Relaxed surfaces of Ba2IrCu (R3m)

Miller indices refer to the conventional cell with roughly a = 4.4 Å, c = 25.0 Å. A slab's termination, or an adsorbate's site, needn't be the most stable one. Unless it was free, the lattice is the bulk crystal's, which may come from another functional.

A (0001) slab (2 Ba, 1 Cu and 1 Ir atoms), relaxed in RPBE:
4
Lattice="4.3831 0 0 -2.1915 3.7959 0 0 0 19.8746" pbc="T T F"
Ba 0 0 7.914
Ir 2.192 1.265 9.937
Cu 0 2.531 9.938
Ba 0 0 11.961

A (0001) slab with CO added as an adsorbate (6 Ba, 1 C, 3 Cu, 3 Ir and 1 O atoms), relaxed in RPBE with the first 9 atoms held:
14
Lattice="0 7.5917 0 -6.5746 3.7959 0 0 0 19.8746" pbc="T T F"
Ba 0 0 6.664
Ba -2.192 3.796 6.664
Ba -4.383 7.592 6.664
Ir -2.192 1.265 8.687
Cu -4.383 2.531 8.688
Cu 0 2.531 8.688
Ir -4.383 5.061 8.687
Ir 0 5.061 8.687
Cu -2.192 6.326 8.688
Ba -2.246 3.764 10.732
Ba -4.384 7.654 10.731
Ba -6.521 11.356 10.732
C -4.391 10.117 12.955
O -4.393 10.116 14.127

A (0001) slab with CO added as an adsorbate (6 Ba, 1 C, 3 Cu, 3 Ir and 1 O atoms), relaxed in RPBE with the first 9 atoms held:
14
Lattice="0 7.5917 0 -6.5746 3.7959 0 0 0 19.8746" pbc="T T F"
Ba 0 0 6.664
Ba -2.192 3.796 6.664
Ba -4.383 7.592 6.664
Ir -2.192 1.265 8.687
Cu -4.383 2.531 8.688
Cu 0 2.531 8.688
Ir -4.383 5.061 8.687
Ir 0 5.061 8.687
Cu -2.192 6.326 8.688
Ba 0 0 10.719
Ba -2.192 3.796 10.724
Ba -4.383 7.592 10.724
C 0 0 13.796
O 0 0 14.952

A (0001) slab with CO added as an adsorbate (6 Ba, 1 C, 3 Cu, 3 Ir and 1 O atoms), relaxed in RPBE with the first 9 atoms held:
14
Lattice="0 7.5917 0 -6.5746 3.7959 0 0 0 19.8746" pbc="T T F"
Ba 0 0 6.664
Ba -2.192 3.796 6.664
Ba -4.383 7.592 6.664
Ir -2.192 1.265 8.687
Cu -4.383 2.531 8.688
Cu 0 2.531 8.688
Ir -4.383 5.061 8.687
Ir 0 5.061 8.687
Cu -2.192 6.326 8.688
Ba -6.573 3.809 10.755
Ba -2.192 3.764 10.773
Ba -4.385 7.605 10.755
C -2.192 1.489 12.614
O -2.192 7.98 13.085

A (0001) slab (4 Ba, 2 Cu and 2 Ir atoms), relaxed in r2SCAN with the first 2 atoms held:
8
Lattice="4.3831 0 0 -2.1915 3.7959 0 0 0 27.9335" pbc="T T F"
Ba 0 0 11.902
Ba 0 2.531 16.031
Ba 0 0 7.887
Ir 2.192 1.265 9.86
Cu 0 2.531 9.856
Ir 0 0 18.072
Cu 2.192 1.265 18.079
Ba 0 2.531 20.046

A (0001) slab (4 Ba, 2 Cu and 2 Ir atoms), relaxed in r2SCAN with the first 4 atoms held:
8
Lattice="4.3831 0 0 -2.1915 3.7959 0 0 0 27.9335" pbc="T T F"
Ba 0 0 6.637
Ir 2.192 1.265 8.61
Cu 0 2.531 8.606
Ba 0 0 10.652
Ba 0 2.531 15.134
Ir 0 0 17.174
Cu 2.192 1.265 17.178
Ba 0 2.531 19.145

A (0001) slab with H added as an adsorbate (12 Ba, 6 Cu, 1 H and 6 Ir atoms), relaxed in r2SCAN with the first 12 atoms held:
25
Lattice="0 7.5917 0 -6.5746 3.7959 0 0 0 27.9335" pbc="T T F"
Ba 0 0 6.637
Ba -2.192 3.796 6.637
Ba -4.383 7.592 6.637
Ir -2.192 1.265 8.61
Cu -4.383 2.531 8.606
Cu 0 2.531 8.606
Ir -4.383 5.061 8.61
Ir 0 5.061 8.61
Cu -2.192 6.326 8.606
Ba 0 0 10.652
Ba -2.192 3.796 10.652
Ba -4.383 7.592 10.652
Ba -4.473 2.583 15.107
Ba -0.035 2.582 15.106
Ba -2.254 6.331 15.106
Cu -2.257 1.303 17.02
Ir -0.061 0.035 17.133
Ir -2.255 3.838 17.133
Ir -4.451 7.626 17.133
Cu -4.447 5.097 17.204
Cu -0.063 5.099 17.204
Ba -4.311 2.489 19.159
Ba -0.202 2.489 19.159
Ba -2.257 6.522 19.159
H -2.257 1.303 20.445

A (0001) slab with H added as an adsorbate (12 Ba, 6 Cu, 1 H and 6 Ir atoms), relaxed in r2SCAN with the first 12 atoms held:
25
Lattice="0 7.5917 0 -6.5746 3.7959 0 0 0 27.9335" pbc="T T F"
Ba 0 0 6.637
Ba -2.192 3.796 6.637
Ba -4.383 7.592 6.637
Ir -2.192 1.265 8.61
Cu -4.383 2.531 8.606
Cu 0 2.531 8.606
Ir -4.383 5.061 8.61
Ir 0 5.061 8.61
Cu -2.192 6.326 8.606
Ba 0 0 10.652
Ba -2.192 3.796 10.652
Ba -4.383 7.592 10.652
Ba -0.072 2.495 15.117
Ba -2.269 6.282 15.118
Ba -4.45 10.078 15.117
Ir -0.071 7.55 17.047
Ir -2.264 3.754 17.194
Cu -4.431 5.033 17.161
Cu -0.072 4.992 17.16
Ir -4.455 7.55 17.194
Cu -2.288 8.829 17.16
Ba -0.073 2.343 19.176
Ba -2.138 6.358 19.176
Ba -4.582 10.153 19.176
H -0.073 7.55 20.55

A (0001) slab with CO added as an adsorbate (12 Ba, 1 C, 6 Cu, 6 Ir and 1 O atoms), relaxed in r2SCAN with the first 12 atoms held:
26
Lattice="0 7.5917 0 -6.5746 3.7959 0 0 0 27.9335" pbc="T T F"
Ba 0 0 6.637
Ba -2.192 3.796 6.637
Ba -4.383 7.592 6.637
Ir -2.192 1.265 8.61
Cu -4.383 2.531 8.606
Cu 0 2.531 8.606
Ir -4.383 5.061 8.61
Ir 0 5.061 8.61
Cu -2.192 6.326 8.606
Ba 0 0 10.652
Ba -2.192 3.796 10.652
Ba -4.383 7.592 10.652
Ba -4.441 2.59 15.104
Ba -0.058 2.6 15.099
Ba -2.248 6.386 15.104
Ir -0.058 0.062 17.13
Cu -2.249 1.339 17.123
Ir -2.252 3.873 17.134
Cu -4.442 5.135 17.123
Ir -4.439 7.669 17.134
Cu -0.058 5.129 17.151
Ba -4.434 2.614 19.167
Ba -0.059 2.563 19.171
Ba -2.257 6.41 19.166
C -0.058 0.222 20.792
O -0.058 6.652 21.08

A (0001) slab with CO added as an adsorbate (12 Ba, 1 C, 6 Cu, 6 Ir and 1 O atoms), relaxed in r2SCAN with the first 12 atoms held:
26
Lattice="0 7.5917 0 -6.5746 3.7959 0 0 0 27.9335" pbc="T T F"
Ba 0 0 6.637
Ba -2.192 3.796 6.637
Ba -4.383 7.592 6.637
Ir -2.192 1.265 8.61
Cu -4.383 2.531 8.606
Cu 0 2.531 8.606
Ir -4.383 5.061 8.61
Ir 0 5.061 8.61
Cu -2.192 6.326 8.606
Ba 0 0 10.652
Ba -2.192 3.796 10.652
Ba -4.383 7.592 10.652
Ba -4.48 2.639 15.137
Ba -0.064 2.638 15.137
Ba -2.272 6.406 15.137
Cu -2.272 1.364 17.101
Ir -0.074 0.095 17.177
Ir -2.272 3.902 17.177
Cu -4.464 5.16 17.212
Cu -0.081 5.16 17.212
Ir -4.47 7.687 17.177
Ba -4.384 2.584 19.165
Ba -0.158 2.585 19.164
Ba -2.272 6.515 19.164
C -2.267 1.363 21.279
O -2.252 1.357 22.437

A (0001) slab with CO added as an adsorbate (12 Ba, 1 C, 6 Cu, 6 Ir and 1 O atoms), relaxed in r2SCAN with the first 12 atoms held:
26
Lattice="0 7.5917 0 -6.5746 3.7959 0 0 0 27.9335" pbc="T T F"
Ba -4.383 2.531 6.638
Ba 0 2.531 6.638
Ba -2.192 6.326 6.638
Ir 0 0 8.611
Cu -2.192 1.265 8.605
Ir -2.192 3.796 8.611
Cu -4.383 5.061 8.605
Cu 0 5.061 8.605
Ir -4.383 7.592 8.611
Ba -4.383 2.531 10.652
Ba 0 2.531 10.652
Ba -2.192 6.326 10.652
Ba 0 0 15.126
Ba -2.192 3.796 15.135
Ba -4.383 7.592 15.135
Ir -2.21 1.276 17.172
Cu -4.398 2.539 17.174
Cu 0 2.513 17.174
Ir 0 5.04 17.172
Ir -4.365 5.072 17.172
Cu -2.177 6.335 17.174
Ba 0 0 19.139
Ba -2.192 3.796 19.161
Ba -4.383 7.592 19.161
C 0 0 22.174
O 0 0 23.314
